Relaxed structures from a DFT study of CH3C(O)CHC(CH2)O adsorbed on Ru(0001) precovered with 15.7 Si per nm²

They can include metastable forms and reference structures, such as a clean host or a free molecule. Learned potentials proposed many of the starting structures, and made any amorphous part.

A slab (Ru100Si27), relaxed in rev-vdW-DF2 with the first 50 atoms held:
127
Lattice="13.5531 0 0 -6.7765 11.7373 0 0 0 22.5" pbc="T T F"
Ru 0 1.565 6
Ru 2.711 1.565 6
Ru 5.421 1.565 6
Ru 8.132 1.565 6
Ru 10.842 1.565 6
Ru -1.355 3.912 6
Ru 1.355 3.912 6
Ru 4.066 3.912 6
Ru 6.777 3.912 6
Ru 9.487 3.912 6
Ru -2.711 6.26 6
Ru 0 6.26 6
Ru 2.711 6.26 6
Ru 5.421 6.26 6
Ru 8.132 6.26 6
Ru -4.066 8.607 6
Ru -1.355 8.607 6
Ru 1.355 8.607 6
Ru 4.066 8.607 6
Ru 6.776 8.607 6
Ru -5.421 10.955 6
Ru -2.711 10.955 6
Ru 0 10.955 6
Ru 2.711 10.955 6
Ru 5.421 10.955 6
Ru 1.355 0.782 8.138
Ru 4.066 0.782 8.138
Ru 6.777 0.782 8.138
Ru 9.487 0.782 8.138
Ru 12.198 0.782 8.138
Ru 0 3.13 8.138
Ru 2.711 3.13 8.138
Ru 5.421 3.13 8.138
Ru 8.132 3.13 8.138
Ru 10.843 3.13 8.138
Ru -1.355 5.477 8.138
Ru 1.355 5.477 8.138
Ru 4.066 5.477 8.138
Ru 6.777 5.477 8.138
Ru 9.487 5.477 8.138
Ru -2.711 7.825 8.138
Ru 0 7.825 8.138
Ru 2.711 7.825 8.138
Ru 5.421 7.825 8.138
Ru 8.132 7.825 8.138
Ru -4.066 10.172 8.138
Ru -1.355 10.172 8.138
Ru 1.355 10.172 8.138
Ru 4.066 10.172 8.138
Ru 6.777 10.172 8.138
Ru 0.001 1.573 10.245
Ru 2.714 1.561 10.242
Ru 5.424 1.568 10.242
Ru 8.13 1.568 10.242
Ru 10.842 1.561 10.243
Ru -1.344 3.909 10.246
Ru 1.346 3.909 10.247
Ru 4.064 3.91 10.249
Ru 9.49 3.909 10.247
Ru -2.71 6.258 10.246
Ru 0.001 6.26 10.248
Ru 2.711 6.259 10.247
Ru 5.433 6.258 10.248
Ru 8.121 6.257 10.248
Ru -4.066 8.608 10.248
Ru -1.354 8.61 10.239
Ru 1.356 8.61 10.239
Ru 4.067 8.608 10.248
Ru 6.777 8.606 10.246
Ru -5.417 10.957 10.243
Ru -2.712 10.951 10.242
Ru 0.001 10.95 10.24
Ru 2.713 10.951 10.243
Ru 5.418 10.957 10.243
Ru 6.777 3.919 10.252
Ru 1.369 0.777 12.421
Ru 4.083 0.77 12.397
Ru 6.779 0.775 12.387
Ru 9.477 0.77 12.397
Ru 12.192 0.777 12.422
Ru 0.003 3.125 12.422
Ru 2.712 3.116 12.409
Ru 5.416 3.123 12.436
Ru 8.145 3.123 12.435
Ru 10.848 3.116 12.409
Ru -1.351 5.491 12.432
Ru 1.358 5.491 12.436
Ru 4.064 5.473 12.404
Ru 6.779 5.473 12.429
Ru 9.495 5.472 12.403
Ru -2.706 7.825 12.399
Ru 0.003 7.834 12.396
Ru 2.712 7.826 12.397
Ru 5.425 7.835 12.428
Ru 8.136 7.835 12.431
Ru -4.061 10.169 12.427
Ru -1.352 10.172 12.408
Ru 1.358 10.172 12.411
Ru 4.069 10.169 12.429
Ru 6.78 10.181 12.379
Si 0.002 1.45 14.326
Si 6.781 3.801 14.336
Si -1.423 3.963 14.319
Si 1.42 3.955 14.317
Si 5.328 6.309 14.321
Si 8.22 6.305 14.32
Si 2.801 1.486 14.392
Si 5.449 1.526 14.417
Si 8.098 1.526 14.416
Si 10.751 1.49 14.391
Si 3.995 3.88 14.396
Si 9.557 3.88 14.397
Si -2.72 6.283 14.418
Si 2.712 6.29 14.42
Si -0.002 6.371 14.407
Si -4.033 8.611 14.426
Si -1.36 8.628 14.411
Si 1.355 8.632 14.412
Si 4.031 8.608 14.424
Si 6.777 8.712 14.39
Si -2.696 10.932 14.426
Si -0.003 10.944 14.418
Si 2.697 10.933 14.425
Si -5.418 10.952 14.417
Si 5.414 10.952 14.419
Si -0.001 3.114 16.11
Si 6.774 5.483 16.104

A slab (Ru100Si27), relaxed in rev-vdW-DF2 with the first 50 atoms held:
127
Lattice="13.5531 0 0 -6.7765 11.7373 0 0 0 22.5" pbc="T T F"
Ru 0 1.565 6
Ru 2.711 1.565 6
Ru 5.421 1.565 6
Ru 8.132 1.565 6
Ru 10.842 1.565 6
Ru -1.355 3.912 6
Ru 1.355 3.912 6
Ru 4.066 3.912 6
Ru 6.777 3.912 6
Ru 9.487 3.912 6
Ru -2.711 6.26 6
Ru 0 6.26 6
Ru 2.711 6.26 6
Ru 5.421 6.26 6
Ru 8.132 6.26 6
Ru -4.066 8.607 6
Ru -1.355 8.607 6
Ru 1.355 8.607 6
Ru 4.066 8.607 6
Ru 6.776 8.607 6
Ru -5.421 10.955 6
Ru -2.711 10.955 6
Ru 0 10.955 6
Ru 2.711 10.955 6
Ru 5.421 10.955 6
Ru 1.355 0.782 8.138
Ru 4.066 0.782 8.138
Ru 6.777 0.782 8.138
Ru 9.487 0.782 8.138
Ru 12.198 0.782 8.138
Ru 0 3.13 8.138
Ru 2.711 3.13 8.138
Ru 5.421 3.13 8.138
Ru 8.132 3.13 8.138
Ru 10.843 3.13 8.138
Ru -1.355 5.477 8.138
Ru 1.355 5.477 8.138
Ru 4.066 5.477 8.138
Ru 6.777 5.477 8.138
Ru 9.487 5.477 8.138
Ru -2.711 7.825 8.138
Ru 0 7.825 8.138
Ru 2.711 7.825 8.138
Ru 5.421 7.825 8.138
Ru 8.132 7.825 8.138
Ru -4.066 10.172 8.138
Ru -1.355 10.172 8.138
Ru 1.355 10.172 8.138
Ru 4.066 10.172 8.138
Ru 6.777 10.172 8.138
Ru 5.412 1.562 10.248
Ru 8.134 1.572 10.236
Ru 10.845 1.562 10.24
Ru 4.067 3.909 10.246
Ru 9.49 3.912 10.24
Ru -2.705 6.257 10.248
Ru 8.112 6.252 10.245
Ru -4.063 8.606 10.208
Ru -1.343 8.601 10.238
Ru 6.773 8.596 10.237
Ru 2.71 10.949 10.239
Ru -5.415 10.965 10.233
Ru -2.715 10.96 10.237
Ru 0 10.953 10.236
Ru 5.419 10.961 10.234
Ru 0.008 1.566 10.254
Ru 2.719 1.555 10.254
Ru -1.341 3.916 10.26
Ru 1.338 3.909 10.255
Ru 6.779 3.925 10.258
Ru -0.004 6.272 10.268
Ru 2.713 6.256 10.256
Ru 5.437 6.258 10.26
Ru 1.344 8.603 10.25
Ru 4.074 8.602 10.255
Ru -2.733 7.848 12.346
Ru 8.16 7.847 12.348
Ru -4.073 10.147 12.328
Ru 6.786 0.788 12.368
Ru 9.485 0.774 12.391
Ru 12.194 0.775 12.43
Ru -0.001 3.111 12.435
Ru 2.712 3.114 12.4
Ru 5.419 3.12 12.43
Ru 8.152 3.127 12.44
Ru 10.848 3.111 12.399
Ru 4.072 5.463 12.406
Ru 9.48 5.476 12.383
Ru 2.726 7.821 12.415
Ru -0.007 7.856 12.447
Ru -1.342 10.177 12.384
Ru 1.358 10.188 12.429
Ru 4.072 10.175 12.398
Ru 6.779 10.175 12.357
Ru 1.374 0.762 12.46
Ru 4.084 0.752 12.486
Ru -1.383 5.493 12.508
Ru 1.366 5.48 12.455
Ru 6.787 5.476 12.476
Ru 5.443 7.847 12.476
Si 6.778 3.746 14.35
Si -1.453 3.932 14.34
Si 1.422 3.933 14.331
Si 0.007 6.284 14.304
Si 5.32 6.323 14.349
Si 8.23 6.435 14.324
Si -1.585 8.681 14.343
Si 1.486 8.679 14.335
Si 0.019 1.328 14.377
Si 2.8 1.526 14.421
Si 5.45 1.519 14.439
Si 8.148 1.544 14.41
Si 10.765 1.488 14.392
Si 3.999 3.851 14.401
Si 9.559 3.901 14.386
Si 2.793 6.224 14.42
Si -2.866 6.407 14.37
Si 4.099 8.651 14.437
Si 6.951 8.687 14.362
Si -5.37 10.829 14.379
Si -2.843 10.785 14.38
Si 5.416 10.907 14.415
Si -0.021 11.044 14.38
Si 2.722 10.961 14.414
Si -0.009 3.06 16.096
Si 6.812 5.455 16.059
Si -0.012 7.93 16.087

A slab (Ru100Si27), relaxed in rev-vdW-DF2 with the first 50 atoms held:
127
Lattice="13.5531 0 0 -6.7765 11.7373 0 0 0 22.5" pbc="T T F"
Ru 0 1.565 6
Ru 2.711 1.565 6
Ru 5.421 1.565 6
Ru 8.132 1.565 6
Ru 10.842 1.565 6
Ru -1.355 3.912 6
Ru 1.355 3.912 6
Ru 4.066 3.912 6
Ru 6.777 3.912 6
Ru 9.487 3.912 6
Ru -2.711 6.26 6
Ru 0 6.26 6
Ru 2.711 6.26 6
Ru 5.421 6.26 6
Ru 8.132 6.26 6
Ru -4.066 8.607 6
Ru -1.355 8.607 6
Ru 1.355 8.607 6
Ru 4.066 8.607 6
Ru 6.776 8.607 6
Ru -5.421 10.955 6
Ru -2.711 10.955 6
Ru 0 10.955 6
Ru 2.711 10.955 6
Ru 5.421 10.955 6
Ru 1.355 0.782 8.138
Ru 4.066 0.782 8.138
Ru 6.777 0.782 8.138
Ru 9.487 0.782 8.138
Ru 12.198 0.782 8.138
Ru 0 3.13 8.138
Ru 2.711 3.13 8.138
Ru 5.421 3.13 8.138
Ru 8.132 3.13 8.138
Ru 10.843 3.13 8.138
Ru -1.355 5.477 8.138
Ru 1.355 5.477 8.138
Ru 4.066 5.477 8.138
Ru 6.777 5.477 8.138
Ru 9.487 5.477 8.138
Ru -2.711 7.825 8.138
Ru 0 7.825 8.138
Ru 2.711 7.825 8.138
Ru 5.421 7.825 8.138
Ru 8.132 7.825 8.138
Ru -4.066 10.172 8.138
Ru -1.355 10.172 8.138
Ru 1.355 10.172 8.138
Ru 4.066 10.172 8.138
Ru 6.777 10.172 8.138
Ru 0.002 1.562 10.243
Ru 2.707 1.566 10.25
Ru 5.424 1.565 10.24
Ru 8.134 1.565 10.238
Ru 10.847 1.566 10.239
Ru -1.356 3.911 10.237
Ru 1.356 3.913 10.25
Ru 4.063 3.915 10.249
Ru 6.782 3.912 10.239
Ru 9.491 3.915 10.239
Ru -2.711 6.262 10.243
Ru 0.002 6.259 10.25
Ru 8.133 6.26 10.242
Ru -4.062 8.607 10.246
Ru -1.355 8.603 10.25
Ru 1.356 8.603 10.249
Ru -5.42 10.957 10.246
Ru -2.715 10.952 10.239
Ru 0.001 10.956 10.239
Ru 2.714 10.958 10.239
Ru 5.423 10.955 10.242
Ru 2.718 6.263 10.261
Ru 5.417 6.256 10.252
Ru 4.062 8.603 10.253
Ru 6.773 8.605 10.253
Ru 1.36 0.776 12.424
Ru 4.072 0.774 12.386
Ru 6.781 0.781 12.418
Ru 9.494 0.792 12.391
Ru 12.203 0.783 12.417
Ru -0.006 3.122 12.399
Ru 2.706 3.123 12.434
Ru 5.443 3.116 12.4
Ru 8.148 3.125 12.39
Ru 10.846 3.129 12.402
Ru -1.362 5.47 12.398
Ru 1.343 5.467 12.435
Ru 4.08 5.461 12.435
Ru 6.797 5.459 12.403
Ru 9.492 5.476 12.416
Ru -2.709 7.824 12.426
Ru -0.005 7.819 12.434
Ru 2.706 7.84 12.434
Ru 8.14 7.825 12.397
Ru -4.066 10.167 12.417
Ru -1.357 10.178 12.384
Ru 1.357 10.192 12.399
Ru 4.065 10.193 12.405
Ru 6.784 10.174 12.398
Ru 5.43 7.825 12.464
Si 4.096 3.738 14.327
Si 2.67 6.238 14.284
Si 5.567 6.25 14.321
Si 1.212 8.724 14.329
Si 4.134 8.731 14.319
Si 2.724 1.511 14.42
Si 5.426 1.523 14.407
Si -0.008 1.553 14.424
Si 8.153 1.577 14.409
Si 10.853 1.583 14.417
Si -1.388 3.893 14.417
Si 1.269 3.859 14.406
Si 6.853 3.853 14.398
Si 9.505 3.92 14.418
Si -0.092 6.219 14.405
Si -2.726 6.255 14.425
Si 8.159 6.276 14.412
Si -4.071 8.603 14.427
Si 6.819 8.634 14.419
Si -1.397 8.655 14.418
Si -5.427 10.949 14.425
Si -2.717 10.957 14.402
Si -0.041 10.982 14.408
Si 2.694 11.047 14.396
Si 5.444 10.978 14.414
Si 4.187 5.366 16.113
Si 2.673 7.986 16.111

A slab (Ru100Si27), relaxed in rev-vdW-DF2 with the first 50 atoms held:
127
Lattice="13.5531 0 0 -6.7765 11.7373 0 0 0 22.5" pbc="T T F"
Ru 0 1.565 6
Ru 2.711 1.565 6
Ru 5.421 1.565 6
Ru 8.132 1.565 6
Ru 10.842 1.565 6
Ru -1.355 3.912 6
Ru 1.355 3.912 6
Ru 4.066 3.912 6
Ru 6.777 3.912 6
Ru 9.487 3.912 6
Ru -2.711 6.26 6
Ru 0 6.26 6
Ru 2.711 6.26 6
Ru 5.421 6.26 6
Ru 8.132 6.26 6
Ru -4.066 8.607 6
Ru -1.355 8.607 6
Ru 1.355 8.607 6
Ru 4.066 8.607 6
Ru 6.776 8.607 6
Ru -5.421 10.955 6
Ru -2.711 10.955 6
Ru 0 10.955 6
Ru 2.711 10.955 6
Ru 5.421 10.955 6
Ru 1.355 0.782 8.138
Ru 4.066 0.782 8.138
Ru 6.777 0.782 8.138
Ru 9.487 0.782 8.138
Ru 12.198 0.782 8.138
Ru 0 3.13 8.138
Ru 2.711 3.13 8.138
Ru 5.421 3.13 8.138
Ru 8.132 3.13 8.138
Ru 10.843 3.13 8.138
Ru -1.355 5.477 8.138
Ru 1.355 5.477 8.138
Ru 4.066 5.477 8.138
Ru 6.777 5.477 8.138
Ru 9.487 5.477 8.138
Ru -2.711 7.825 8.138
Ru 0 7.825 8.138
Ru 2.711 7.825 8.138
Ru 5.421 7.825 8.138
Ru 8.132 7.825 8.138
Ru -4.066 10.172 8.138
Ru -1.355 10.172 8.138
Ru 1.355 10.172 8.138
Ru 4.066 10.172 8.138
Ru 6.777 10.172 8.138
Ru -0.007 1.557 10.244
Ru 2.714 1.562 10.25
Ru 5.419 1.565 10.25
Ru 8.14 1.552 10.238
Ru 10.842 1.574 10.246
Ru -1.356 3.927 10.236
Ru 4.07 3.944 10.244
Ru 6.776 3.923 10.25
Ru 9.487 3.93 10.245
Ru -2.709 6.24 10.237
Ru 0.006 6.248 10.243
Ru 1.354 8.619 10.241
Ru 4.064 8.594 10.228
Ru 6.784 8.618 10.232
Ru 5.42 10.955 10.246
Ru 1.358 3.918 10.253
Ru 2.724 6.229 10.264
Ru 5.412 6.229 10.259
Ru 8.126 6.258 10.26
Ru -4.074 8.617 10.252
Ru -1.348 8.623 10.254
Ru -5.401 10.947 10.258
Ru -2.708 10.932 10.289
Ru -0.011 10.946 10.265
Ru 2.709 10.954 10.254
Ru -2.702 7.839 12.318
Ru 2.718 7.836 12.326
Ru 5.418 7.837 12.31
Ru 0.013 7.851 12.348
Ru 4.07 10.161 12.34
Ru 1.347 0.795 12.385
Ru 4.072 0.796 12.399
Ru 6.787 0.8 12.375
Ru 9.505 0.786 12.42
Ru 12.184 0.788 12.396
Ru -0.003 3.112 12.403
Ru 2.722 3.134 12.383
Ru 5.428 3.138 12.39
Ru 8.143 3.111 12.364
Ru 10.832 3.148 12.402
Ru -1.334 5.489 12.408
Ru 1.38 5.463 12.433
Ru 6.756 5.47 12.439
Ru 8.113 7.866 12.367
Ru 6.756 10.175 12.412
Ru 9.473 5.495 12.485
Ru 1.387 10.156 12.453
Ru -4.07 10.128 12.569
Ru -1.343 10.136 12.576
Ru 4.075 5.547 12.748
Si -1.339 3.863 14.302
Si -2.69 6.317 14.256
Si 0.056 6.35 14.278
Si 8.108 6.35 14.323
Si 8.237 1.465 14.442
Si 2.677 1.571 14.372
Si 5.444 1.61 14.375
Si 10.816 1.72 14.45
Si 1.32 3.609 14.381
Si 6.894 3.605 14.401
Si 4.077 3.768 14.421
Si 9.4 3.921 14.395
Si 4.116 7.448 14.408
Si 6.154 8.819 14.433
Si 2.883 11.033 14.399
Si 5.315 11.022 14.386
Si -5.444 11.102 14.389
Si 0.029 11.173 14.411
Si -0.131 1.472 14.451
Si 2.108 8.825 14.509
Si -2.709 11.212 14.465
Si -2.663 8.842 14.577
Si -0.275 8.817 14.651
Si 2.413 5.691 14.774
Si 5.784 5.66 14.831
Si 8.51 8.711 14.758
Si -1.355 5.472 16.107

A slab (Ru100Si27), relaxed in rev-vdW-DF2 with the first 50 atoms held:
127
Lattice="13.5531 0 0 -6.7765 11.7373 0 0 0 22.5" pbc="T T F"
Ru 0 1.565 6
Ru 2.711 1.565 6
Ru 5.421 1.565 6
Ru 8.132 1.565 6
Ru 10.842 1.565 6
Ru -1.355 3.912 6
Ru 1.355 3.912 6
Ru 4.066 3.912 6
Ru 6.777 3.912 6
Ru 9.487 3.912 6
Ru -2.711 6.26 6
Ru 0 6.26 6
Ru 2.711 6.26 6
Ru 5.421 6.26 6
Ru 8.132 6.26 6
Ru -4.066 8.607 6
Ru -1.355 8.607 6
Ru 1.355 8.607 6
Ru 4.066 8.607 6
Ru 6.776 8.607 6
Ru -5.421 10.955 6
Ru -2.711 10.955 6
Ru 0 10.955 6
Ru 2.711 10.955 6
Ru 5.421 10.955 6
Ru 1.355 0.782 8.138
Ru 4.066 0.782 8.138
Ru 6.777 0.782 8.138
Ru 9.487 0.782 8.138
Ru 12.198 0.782 8.138
Ru 0 3.13 8.138
Ru 2.711 3.13 8.138
Ru 5.421 3.13 8.138
Ru 8.132 3.13 8.138
Ru 10.843 3.13 8.138
Ru -1.355 5.477 8.138
Ru 1.355 5.477 8.138
Ru 4.066 5.477 8.138
Ru 6.777 5.477 8.138
Ru 9.487 5.477 8.138
Ru -2.711 7.825 8.138
Ru 0 7.825 8.138
Ru 2.711 7.825 8.138
Ru 5.421 7.825 8.138
Ru 8.132 7.825 8.138
Ru -4.066 10.172 8.138
Ru -1.355 10.172 8.138
Ru 1.355 10.172 8.138
Ru 4.066 10.172 8.138
Ru 6.777 10.172 8.138
Ru -0.001 1.567 10.248
Ru 2.71 1.566 10.247
Ru 5.425 1.563 10.239
Ru 8.129 1.567 10.24
Ru 10.845 1.56 10.242
Ru -1.358 3.912 10.243
Ru 1.359 3.922 10.247
Ru 4.067 3.912 10.247
Ru 6.78 3.91 10.239
Ru 9.486 3.915 10.242
Ru -2.709 6.255 10.242
Ru 0.008 6.255 10.245
Ru 2.704 6.252 10.246
Ru 5.42 6.26 10.247
Ru 8.133 6.26 10.248
Ru -4.065 8.607 10.244
Ru -1.351 8.609 10.242
Ru 1.354 8.61 10.243
Ru 4.064 8.607 10.249
Ru 6.781 8.618 10.249
Ru -5.428 10.945 10.249
Ru -2.71 10.954 10.248
Ru -0.003 10.955 10.242
Ru 2.716 10.954 10.242
Ru 5.428 10.951 10.253
Ru 1.359 0.787 12.405
Ru 4.071 0.78 12.397
Ru 6.781 0.78 12.41
Ru 9.485 0.784 12.387
Ru 12.202 0.791 12.435
Ru -0.006 3.136 12.411
Ru 2.73 3.122 12.432
Ru 5.435 3.122 12.396
Ru 8.136 3.127 12.411
Ru 10.831 3.122 12.397
Ru -1.359 5.47 12.421
Ru 1.355 5.477 12.422
Ru 4.083 5.465 12.432
Ru 6.781 5.474 12.398
Ru 9.489 5.474 12.427
Ru -2.699 7.818 12.377
Ru 0.005 7.832 12.421
Ru 2.703 7.827 12.411
Ru 5.419 7.82 12.406
Ru 8.147 7.816 12.428
Ru -4.051 10.164 12.428
Ru -1.352 10.172 12.428
Ru 1.357 10.186 12.397
Ru 4.061 10.164 12.436
Ru 6.779 10.171 12.431
Si 1.367 3.833 14.316
Si -0.104 6.321 14.331
Si 2.783 6.285 14.316
Si 6.78 8.5 14.318
Si -5.325 11.01 14.32
Si 5.319 11.014 14.336
Si 0.004 1.643 14.398
Si 2.729 1.554 14.421
Si 5.435 1.55 14.411
Si 8.113 1.575 14.42
Si 10.786 1.559 14.414
Si -1.468 3.875 14.391
Si 4.167 3.857 14.409
Si 6.796 3.908 14.412
Si 9.461 3.914 14.426
Si 8.116 6.228 14.425
Si -2.719 6.261 14.416
Si 5.441 6.254 14.421
Si -3.978 8.556 14.391
Si -1.362 8.613 14.417
Si 3.996 8.563 14.399
Si 1.331 8.724 14.391
Si -2.69 10.984 14.425
Si -0.014 10.975 14.425
Si 2.689 11.007 14.414
Si 1.344 5.482 16.112
Si 6.784 10.168 16.096

A slab (Ru100Si27), relaxed in rev-vdW-DF2 with the first 50 atoms held:
127
Lattice="13.5531 0 0 -6.7765 11.7373 0 0 0 22.5" pbc="T T F"
Ru 0 1.565 6
Ru 2.711 1.565 6
Ru 5.421 1.565 6
Ru 8.132 1.565 6
Ru 10.842 1.565 6
Ru -1.355 3.912 6
Ru 1.355 3.912 6
Ru 4.066 3.912 6
Ru 6.777 3.912 6
Ru 9.487 3.912 6
Ru -2.711 6.26 6
Ru 0 6.26 6
Ru 2.711 6.26 6
Ru 5.421 6.26 6
Ru 8.132 6.26 6
Ru -4.066 8.607 6
Ru -1.355 8.607 6
Ru 1.355 8.607 6
Ru 4.066 8.607 6
Ru 6.776 8.607 6
Ru -5.421 10.955 6
Ru -2.711 10.955 6
Ru 0 10.955 6
Ru 2.711 10.955 6
Ru 5.421 10.955 6
Ru 1.355 0.782 8.138
Ru 4.066 0.782 8.138
Ru 6.777 0.782 8.138
Ru 9.487 0.782 8.138
Ru 12.198 0.782 8.138
Ru 0 3.13 8.138
Ru 2.711 3.13 8.138
Ru 5.421 3.13 8.138
Ru 8.132 3.13 8.138
Ru 10.843 3.13 8.138
Ru -1.355 5.477 8.138
Ru 1.355 5.477 8.138
Ru 4.066 5.477 8.138
Ru 6.777 5.477 8.138
Ru 9.487 5.477 8.138
Ru -2.711 7.825 8.138
Ru 0 7.825 8.138
Ru 2.711 7.825 8.138
Ru 5.421 7.825 8.138
Ru 8.132 7.825 8.138
Ru -4.066 10.172 8.138
Ru -1.355 10.172 8.138
Ru 1.355 10.172 8.138
Ru 4.066 10.172 8.138
Ru 6.777 10.172 8.138
Ru 0.003 1.566 10.246
Ru 2.711 1.563 10.242
Ru 5.421 1.565 10.242
Ru 8.135 1.563 10.24
Ru 10.838 1.568 10.243
Ru 1.356 3.912 10.24
Ru 4.073 3.915 10.237
Ru 6.775 3.915 10.243
Ru 9.486 3.908 10.245
Ru -0.008 6.252 10.246
Ru 2.711 6.259 10.242
Ru 5.423 6.255 10.244
Ru 8.133 6.26 10.248
Ru -1.354 8.607 10.248
Ru 1.356 8.61 10.243
Ru 4.067 8.61 10.24
Ru 6.773 8.608 10.245
Ru 5.422 10.949 10.244
Ru -2.72 10.951 10.246
Ru 0.002 10.953 10.243
Ru 2.709 10.953 10.249
Ru -1.352 3.922 10.252
Ru -2.701 6.255 10.253
Ru -4.065 8.617 10.252
Ru -5.412 10.952 10.251
Ru 1.359 0.792 12.434
Ru 4.071 0.794 12.416
Ru 6.781 0.783 12.389
Ru 9.491 0.775 12.42
Ru 12.195 0.779 12.371
Ru 0.015 3.123 12.433
Ru 2.727 3.135 12.377
Ru 5.429 3.128 12.414
Ru 8.124 3.121 12.397
Ru 10.837 3.122 12.429
Ru -1.351 5.472 12.437
Ru 1.37 5.47 12.412
Ru 4.07 5.479 12.415
Ru 6.782 5.475 12.429
Ru 9.483 5.466 12.407
Ru -2.7 7.826 12.439
Ru 0.013 7.824 12.412
Ru 2.716 7.823 12.388
Ru 5.413 7.816 12.398
Ru 8.122 7.822 12.406
Ru -4.065 10.174 12.434
Ru -1.346 10.176 12.411
Ru 1.361 10.172 12.428
Ru 4.067 10.172 12.421
Ru 6.77 10.166 12.429
Si -1.348 3.793 14.331
Si -2.813 6.278 14.332
Si 0.118 6.306 14.327
Si -4.1 8.521 14.328
Si -5.522 11.016 14.33
Si -2.615 11.025 14.324
Si -0.054 1.536 14.407
Si 8.121 1.546 14.409
Si 10.833 1.537 14.415
Si 5.45 1.58 14.421
Si 2.735 1.655 14.387
Si 9.396 3.85 14.395
Si 1.448 3.889 14.386
Si 4.104 3.934 14.416
Si 6.762 3.914 14.426
Si 5.413 6.239 14.425
Si 2.734 6.285 14.418
Si 8.126 6.266 14.422
Si 1.402 8.614 14.421
Si 4.045 8.607 14.41
Si 6.671 8.562 14.397
Si -1.272 8.652 14.367
Si 0.024 10.998 14.42
Si 2.71 10.952 14.437
Si 5.394 10.975 14.412
Si -1.337 5.464 16.098
Si -4.069 10.196 16.102

A slab (Ru100Si27), relaxed in rev-vdW-DF2 with the first 50 atoms held:
127
Lattice="13.5531 0 0 -6.7765 11.7373 0 0 0 22.5" pbc="T T F"
Ru 0 1.565 6
Ru 2.711 1.565 6
Ru 5.421 1.565 6
Ru 8.132 1.565 6
Ru 10.842 1.565 6
Ru -1.355 3.912 6
Ru 1.355 3.912 6
Ru 4.066 3.912 6
Ru 6.777 3.912 6
Ru 9.487 3.912 6
Ru -2.711 6.26 6
Ru 0 6.26 6
Ru 2.711 6.26 6
Ru 5.421 6.26 6
Ru 8.132 6.26 6
Ru -4.066 8.607 6
Ru -1.355 8.607 6
Ru 1.355 8.607 6
Ru 4.066 8.607 6
Ru 6.776 8.607 6
Ru -5.421 10.955 6
Ru -2.711 10.955 6
Ru 0 10.955 6
Ru 2.711 10.955 6
Ru 5.421 10.955 6
Ru 1.355 0.782 8.138
Ru 4.066 0.782 8.138
Ru 6.777 0.782 8.138
Ru 9.487 0.782 8.138
Ru 12.198 0.782 8.138
Ru 0 3.13 8.138
Ru 2.711 3.13 8.138
Ru 5.421 3.13 8.138
Ru 8.132 3.13 8.138
Ru 10.843 3.13 8.138
Ru -1.355 5.477 8.138
Ru 1.355 5.477 8.138
Ru 4.066 5.477 8.138
Ru 6.777 5.477 8.138
Ru 9.487 5.477 8.138
Ru -2.711 7.825 8.138
Ru 0 7.825 8.138
Ru 2.711 7.825 8.138
Ru 5.421 7.825 8.138
Ru 8.132 7.825 8.138
Ru -4.066 10.172 8.138
Ru -1.355 10.172 8.138
Ru 1.355 10.172 8.138
Ru 4.066 10.172 8.138
Ru 6.777 10.172 8.138
Ru 2.698 1.564 10.232
Ru 8.103 1.551 10.244
Ru 9.49 3.909 10.25
Ru 5.407 6.25 10.246
Ru 2.727 6.272 10.237
Ru 8.139 6.272 10.237
Ru -1.361 8.599 10.241
Ru 1.362 8.616 10.245
Ru 4.056 8.598 10.237
Ru 6.769 8.6 10.247
Ru -5.42 10.95 10.248
Ru -2.697 10.96 10.227
Ru 5.434 10.951 10.245
Ru -0.002 1.582 10.257
Ru 5.455 1.571 10.259
Ru 10.843 1.566 10.25
Ru -1.334 3.921 10.29
Ru 1.353 3.898 10.251
Ru 4.072 3.906 10.26
Ru 6.768 3.907 10.25
Ru -2.695 6.25 10.264
Ru -0.017 6.257 10.255
Ru -4.063 8.605 10.251
Ru 0.02 10.979 10.262
Ru 2.705 10.954 10.253
Ru 4.063 0.769 12.311
Ru 1.343 5.47 12.318
Ru -4.055 10.176 12.339
Ru -1.367 10.169 12.322
Ru 1.368 0.758 12.412
Ru 9.481 0.785 12.383
Ru 12.195 0.764 12.386
Ru 2.687 3.086 12.367
Ru 5.441 3.11 12.438
Ru 8.123 3.128 12.388
Ru 10.831 3.122 12.401
Ru 6.791 5.492 12.366
Ru 9.469 5.474 12.372
Ru -0.027 7.816 12.357
Ru 2.694 7.834 12.41
Ru 5.413 7.8 12.403
Ru 8.126 7.832 12.415
Ru -2.711 7.854 12.444
Ru 6.782 10.149 12.404
Ru 1.358 10.197 12.432
Ru 4.086 10.173 12.402
Ru 4.06 5.451 12.48
Ru 0.043 3.143 12.563
Ru -1.329 5.5 12.577
Ru 6.719 0.748 12.749
Si 4.009 3.845 14.322
Si 2.653 6.247 14.253
Si 1.249 8.61 14.282
Si 4.11 8.644 14.307
Si 2.842 0.894 14.435
Si -0.105 1.467 14.386
Si 10.854 1.532 14.37
Si 8.256 1.648 14.423
Si 9.437 3.922 14.375
Si 6.985 4.164 14.406
Si -2.912 6.182 14.407
Si 5.456 6.172 14.395
Si 8.157 6.408 14.447
Si 6.656 8.51 14.448
Si -4.192 8.699 14.393
Si -5.417 10.8 14.391
Si 2.996 11.073 14.377
Si -1.73 11.568 14.409
Si -1.577 3.776 14.467
Si -1.887 9.127 14.499
Si 5.567 10.899 14.451
Si 0.466 4.976 14.57
Si -0.7 7.054 14.66
Si 5.765 2.167 14.823
Si 1.781 2.992 14.773
Si 0.647 10.979 14.778
Si 2.718 7.822 16.106
